Relaxed surfaces of ZnCl2 (P-3m1)

Miller indices refer to the conventional cell with roughly a = 3.6 Å, c = 5.7 Å. A slab's termination, or an adsorbate's site, needn't be the most stable one. Unless it was free, the lattice is the bulk crystal's, which may come from another functional.

A (0001) slab (6 Cl and 3 Zn atoms), relaxed in r2SCAN+rVV10:
9
Lattice="3.5349 0 0 -1.7674 3.0613 0 0 0 28.2714" pbc="T T F"
Cl 1.767 1.02 6.97
Zn 0 0 8.333
Cl 0 2.041 9.696
Cl 1.767 1.02 12.773
Zn 0 0 14.136
Cl 0 2.041 15.499
Cl 1.767 1.02 18.575
Zn 0 0 19.938
Cl 0 2.041 21.301

A (01-13) slab (20 Cl and 10 Zn atoms), relaxed in r2SCAN+rVV10:
30
Lattice="3.5349 0 0 -1.7674 10.8634 0 0 0 29.871" pbc="T T F"
Cl 1.767 1.487 7.027
Cl 0 9.231 7.893
Zn 1.767 10.734 7.885
Cl 0 4.169 8.564
Zn 1.767 2.6 9.171
Cl 0 1.012 9.932
Cl 1.767 6.781 10.209
Zn 0 5.197 10.814
Cl 1.767 3.609 11.419
Cl 0 9.357 11.864
Zn 1.767 7.766 12.467
Cl 0 6.178 13.068
Cl 0 1.084 13.515
Zn 0 10.352 14.112
Cl 1.767 8.761 14.714
Cl 1.767 3.668 15.157
Zn 0 2.076 15.759
Cl 1.767 0.481 16.356
Cl 0 6.25 16.803
Zn 1.767 4.663 17.404
Cl 0 3.072 18.008
Cl 1.767 8.819 18.452
Zn 0 7.231 19.057
Cl 1.767 5.648 19.662
Cl 1.767 0.553 19.939
Zn 1.767 9.828 20.7
Cl 0 8.259 21.307
Zn 1.767 1.694 21.986
Cl 0 3.198 21.978
Cl 0 0.078 22.844

A (10-13) slab (20 Cl and 10 Zn atoms), relaxed in r2SCAN+rVV10:
30
Lattice="3.5349 0 0 1.7674 10.8634 0 0 0 32.0513" pbc="T T F"
Cl 3.535 1.124 7.267
Zn 1.767 0.405 8.581
Cl 3.535 8.902 8.573
Cl 1.767 6.341 10.219
Zn 1.767 8.812 10.321
Cl 3.535 0.362 10.398
Cl 3.535 3.735 11.851
Zn 3.535 6.187 11.915
Cl 3.535 8.636 12.001
Cl 1.767 1.154 13.513
Zn 1.767 3.602 13.561
Cl 1.767 6.05 13.617
Cl 1.767 9.432 15.146
Zn 3.535 1.023 15.208
Cl 3.535 3.478 15.259
Cl 3.535 6.843 16.792
Zn 3.535 9.298 16.843
Cl 1.767 0.89 16.905
Cl 1.767 4.272 18.434
Zn 1.767 6.72 18.49
Cl 1.767 9.167 18.538
Cl 3.535 1.685 20.05
Zn 3.535 4.134 20.136
Cl 3.535 6.586 20.2
Zn 1.767 1.509 21.73
Cl 3.535 9.96 21.653
Cl 1.767 3.981 21.832
Cl 3.535 1.42 23.478
Zn 1.767 9.916 23.47
Cl 3.535 9.197 24.785

A (01-12) slab (16 Cl and 8 Zn atoms), relaxed in r2SCAN+rVV10:
24
Lattice="3.5349 0 0 0 8.4354 0 0 0 29.2555" pbc="T T F"
Cl 1.767 1.588 6.994
Cl 1.767 6.79 7.235
Zn 0 8.269 7.518
Cl 0 3.908 9.039
Zn 1.767 2.251 9.309
Cl 0 0.544 9.75
Cl 1.767 6.132 11.162
Zn 0 4.454 11.447
Cl 1.767 2.787 11.729
Cl 0 8.35 13.292
Zn 1.767 6.67 13.564
Cl 0 4.994 13.847
Cl 1.767 2.124 15.409
Zn 0 0.448 15.691
Cl 1.767 7.204 15.964
Cl 0 4.331 17.526
Zn 1.767 2.664 17.808
Cl 0 0.986 18.093
Cl 1.767 6.574 19.505
Zn 0 4.867 19.946
Cl 1.767 3.21 20.216
Zn 1.767 7.285 21.738
Cl 0 0.328 22.02
Cl 0 5.53 22.261

A (0001) slab (8 Cl and 4 Zn atoms), relaxed in r2SCAN+rVV10 with the first 4 atoms held:
12
Lattice="3.5349 0 0 -1.7674 3.0613 0 0 0 34.0741" pbc="T T F"
Zn 0 0 14.136
Cl 0 2.041 15.499
Cl 1.767 1.02 18.575
Zn 0 0 19.938
Cl 1.767 1.02 6.97
Zn 0 0 8.333
Cl 0 2.041 9.696
Cl 1.767 1.02 12.773
Cl 0 2.041 21.301
Cl 1.767 1.02 24.378
Zn 0 0 25.741
Cl 0 2.041 27.104
